Relaxed structures: Fm-3m KCl(100) on R3m CsGeI3(11-20)

8 cells of KCl(100) on 3 of CsGeI3(11-20), with [011] along [1-102]; the film is strained by +1.6% and −4.0% in the plane and +0.5% along its normal. The learned potential PET-MAD placed the film on the substrate, for up to three pairs of terminations. DFT then relaxed up to 6 Å on each side of the interface, with the rest of the substrate held and the rest of the film rigid, and the same atoms of each slab alone.

The interface (48 Cl, 18 Cs, 18 Ge, 54 I and 48 K atoms), relaxed in r2SCAN+rVV10:
186
Lattice="0.2331 8.5009 0 -17.8659 0 0 0 0 57.6" pbc="T T F"
I -14.693 2.799 7.172
I -8.738 2.799 7.172
I -2.783 2.799 7.172
I -11.967 0.033 8.848
I -6.011 0.033 8.848
I -0.056 0.033 8.848
Ge -14.682 0.594 8.763
Ge -8.727 0.594 8.763
Ge -2.771 0.594 8.763
Cs -17.703 4.217 9.327
Cs -11.748 4.217 9.327
Cs -5.792 4.217 9.327
I -14.83 1.965 11.143
I -8.875 1.965 11.143
I -2.919 1.965 11.143
I -14.72 6.309 11.078
I -8.765 6.309 11.078
I -2.81 6.309 11.078
I -11.847 4.215 13.184
I -5.892 4.215 13.184
I 0.064 4.215 13.184
Ge -14.589 4.501 13.184
Ge -8.634 4.501 13.184
Ge -2.679 4.501 13.184
Cs -11.679 8.499 13.184
Cs -5.724 8.499 13.184
Cs 0.231 8.499 13.184
I -14.74 6.321 15.25
I -8.785 6.321 15.25
I -2.829 6.321 15.25
I -14.856 2.07 15.288
I -8.901 2.07 15.288
I -2.946 2.07 15.288
Ge -14.706 0.25 17.354
Ge -8.751 0.25 17.354
Ge -2.795 0.25 17.354
Cs -11.796 4.248 17.354
Cs -5.84 4.248 17.354
Cs 0.115 4.248 17.354
I -11.73 8.465 17.354
I -5.775 8.465 17.354
I 0.18 8.465 17.354
I -14.856 2.07 19.419
I -8.901 2.07 19.419
I -2.946 2.07 19.419
I -14.74 6.321 19.457
I -8.785 6.321 19.457
I -2.829 6.321 19.457
I -11.847 4.215 21.523
I -5.892 4.215 21.523
I 0.064 4.215 21.523
Ge -14.589 4.501 21.523
Ge -8.634 4.501 21.523
Ge -2.679 4.501 21.523
Cs -11.679 8.499 21.523
Cs -5.724 8.499 21.523
Cs 0.231 8.499 21.523
I -14.856 2.07 23.627
I -8.901 2.07 23.627
I -2.946 2.07 23.627
I -14.74 6.321 23.589
I -8.785 6.321 23.589
I -2.829 6.321 23.589
Ge -14.706 0.25 25.693
Ge -8.751 0.25 25.693
Ge -2.795 0.25 25.693
Cs -11.796 4.248 25.693
Cs -5.84 4.248 25.693
Cs 0.115 4.248 25.693
I -11.73 8.465 25.693
I -5.775 8.465 25.693
I 0.18 8.465 25.693
I -2.851 6.133 27.639
I -14.703 6.173 27.695
I -8.787 6.175 27.698
I -2.932 2.014 27.815
I -14.825 2.056 27.783
I -8.873 2.058 27.783
Cs -11.844 0.052 29.508
Cs -5.958 0.008 29.573
Cs -17.764 0.069 29.606
I 0.057 4.369 30.011
I -11.86 4.3 30.074
I -5.924 4.361 30.097
Ge -14.569 4.877 30.11
Ge -8.646 4.863 30.107
Ge -2.669 4.87 30.058
I -2.685 7.169 31.475
I -14.483 7.137 31.582
I -8.709 7.107 31.61
Cl -4.897 0.447 34.7
Cl -0.413 0.448 34.676
K -11.413 6.801 34.704
Cl -13.806 0.468 34.761
Cl -9.355 0.476 34.784
K -15.999 2.573 34.804
K -11.53 2.584 34.818
K -7.053 2.582 34.805
K -2.598 2.567 34.781
Cl -13.714 4.67 34.769
Cl -9.244 4.662 34.774
Cl -4.768 4.684 34.772
Cl -0.314 4.677 34.776
K -15.895 6.795 34.829
K -6.948 6.803 34.788
K -2.482 6.8 34.897
K -13.81 0.449 37.89
K -9.357 0.448 37.898
K -4.893 0.449 37.878
K -0.415 0.453 37.875
Cl -15.993 2.57 37.894
Cl -11.529 2.576 37.907
Cl -7.059 2.574 37.897
Cl -2.596 2.566 37.881
K -13.697 4.704 37.894
K -9.238 4.701 37.893
K -4.772 4.695 37.9
K -0.303 4.692 37.905
Cl -15.883 6.826 37.904
Cl -11.41 6.824 37.856
Cl -6.941 6.826 37.888
Cl -2.475 6.83 37.936
Cl -13.816 0.45 41.02
Cl -9.35 0.45 41.02
Cl -4.883 0.45 41.02
Cl -0.417 0.45 41.02
K -15.991 2.575 41.02
K -11.525 2.575 41.02
K -7.058 2.575 41.02
K -2.592 2.575 41.02
Cl -13.7 4.7 41.02
Cl -9.233 4.7 41.02
Cl -4.767 4.7 41.02
Cl -0.3 4.7 41.02
K -15.875 6.826 41.02
K -11.408 6.826 41.02
K -6.942 6.826 41.02
K -2.475 6.826 41.02
K -13.816 0.45 44.156
K -9.35 0.45 44.156
K -4.883 0.45 44.156
K -0.417 0.45 44.156
Cl -15.991 2.575 44.156
Cl -11.525 2.575 44.156
Cl -7.058 2.575 44.156
Cl -2.592 2.575 44.156
K -13.7 4.7 44.156
K -9.233 4.7 44.156
K -4.767 4.7 44.156
K -0.3 4.7 44.156
Cl -15.875 6.826 44.156
Cl -11.408 6.826 44.156
Cl -6.942 6.826 44.156
Cl -2.475 6.826 44.156
Cl -13.812 0.453 47.287
Cl -9.346 0.453 47.287
Cl -4.88 0.453 47.287
Cl -0.413 0.453 47.287
K -15.984 2.581 47.288
K -11.518 2.581 47.288
K -7.051 2.581 47.288
K -2.585 2.581 47.288
Cl -13.696 4.704 47.287
Cl -9.229 4.704 47.287
Cl -4.763 4.704 47.287
Cl -0.297 4.704 47.287
K -15.868 6.831 47.288
K -11.401 6.831 47.288
K -6.935 6.831 47.288
K -2.468 6.831 47.288
K -13.818 0.453 50.391
K -9.352 0.453 50.391
K -4.885 0.453 50.391
K -0.419 0.453 50.391
Cl -15.995 2.578 50.416
Cl -11.528 2.578 50.416
Cl -7.062 2.578 50.416
Cl -2.595 2.578 50.416
K -13.702 4.703 50.391
K -9.235 4.703 50.391
K -4.769 4.703 50.391
K -0.302 4.703 50.391
Cl -15.878 6.828 50.416
Cl -11.412 6.828 50.416
Cl -6.945 6.828 50.416
Cl -2.479 6.828 50.416

The strained slab of Fm-3m KCl(100) alone (48 Cl and 48 K atoms), relaxed in r2SCAN+rVV10:
96
Lattice="0.2331 8.5009 0 -17.8659 0 0 0 0 28.8" pbc="T T F"
Cl -13.811 0.462 6.577
Cl -9.348 0.465 6.577
Cl -4.878 0.457 6.575
Cl -0.415 0.458 6.573
K -15.986 2.584 6.601
K -11.519 2.592 6.595
K -7.05 2.593 6.604
K -2.586 2.584 6.597
Cl -13.697 4.712 6.577
Cl -9.228 4.714 6.574
Cl -4.765 4.707 6.576
Cl -0.295 4.708 6.576
K -15.871 6.837 6.597
K -11.403 6.839 6.603
K -6.937 6.841 6.596
K -2.473 6.833 6.6
K -13.812 0.453 9.701
K -9.347 0.454 9.7
K -4.875 0.452 9.698
K -0.412 0.453 9.697
Cl -15.987 2.576 9.703
Cl -11.52 2.581 9.703
Cl -7.051 2.576 9.705
Cl -2.587 2.581 9.702
K -13.696 4.703 9.699
K -9.224 4.7 9.7
K -4.76 4.704 9.701
K -0.296 4.703 9.701
Cl -15.872 6.829 9.703
Cl -11.404 6.83 9.705
Cl -6.938 6.83 9.701
Cl -2.47 6.829 9.703
Cl -13.812 0.453 12.832
Cl -9.345 0.453 12.832
Cl -4.879 0.453 12.832
Cl -0.412 0.453 12.832
K -15.987 2.578 12.832
K -11.52 2.578 12.832
K -7.054 2.578 12.832
K -2.587 2.578 12.832
Cl -13.695 4.703 12.832
Cl -9.229 4.703 12.832
Cl -4.762 4.703 12.832
Cl -0.296 4.703 12.832
K -15.87 6.829 12.832
K -11.404 6.829 12.832
K -6.937 6.829 12.832
K -2.471 6.829 12.832
K -13.812 0.453 15.968
K -9.345 0.453 15.968
K -4.879 0.453 15.968
K -0.412 0.453 15.968
Cl -15.987 2.578 15.968
Cl -11.52 2.578 15.968
Cl -7.054 2.578 15.968
Cl -2.587 2.578 15.968
K -13.695 4.703 15.968
K -9.229 4.703 15.968
K -4.762 4.703 15.968
K -0.296 4.703 15.968
Cl -15.87 6.829 15.968
Cl -11.404 6.829 15.968
Cl -6.937 6.829 15.968
Cl -2.471 6.829 15.968
Cl -13.808 0.456 19.099
Cl -9.342 0.456 19.099
Cl -4.875 0.456 19.099
Cl -0.409 0.456 19.099
K -15.98 2.584 19.099
K -11.514 2.584 19.099
K -7.047 2.584 19.099
K -2.581 2.584 19.099
Cl -13.691 4.707 19.099
Cl -9.225 4.707 19.099
Cl -4.758 4.707 19.099
Cl -0.292 4.707 19.099
K -15.863 6.834 19.099
K -11.397 6.834 19.099
K -6.931 6.834 19.099
K -2.464 6.834 19.099
K -13.814 0.455 22.203
K -9.347 0.455 22.203
K -4.881 0.455 22.203
K -0.414 0.455 22.203
Cl -15.99 2.58 22.227
Cl -11.524 2.58 22.227
Cl -7.057 2.58 22.227
Cl -2.591 2.58 22.227
K -13.697 4.706 22.203
K -9.231 4.706 22.203
K -4.764 4.706 22.203
K -0.298 4.706 22.203
Cl -15.874 6.831 22.227
Cl -11.407 6.831 22.227
Cl -6.941 6.831 22.227
Cl -2.474 6.831 22.227
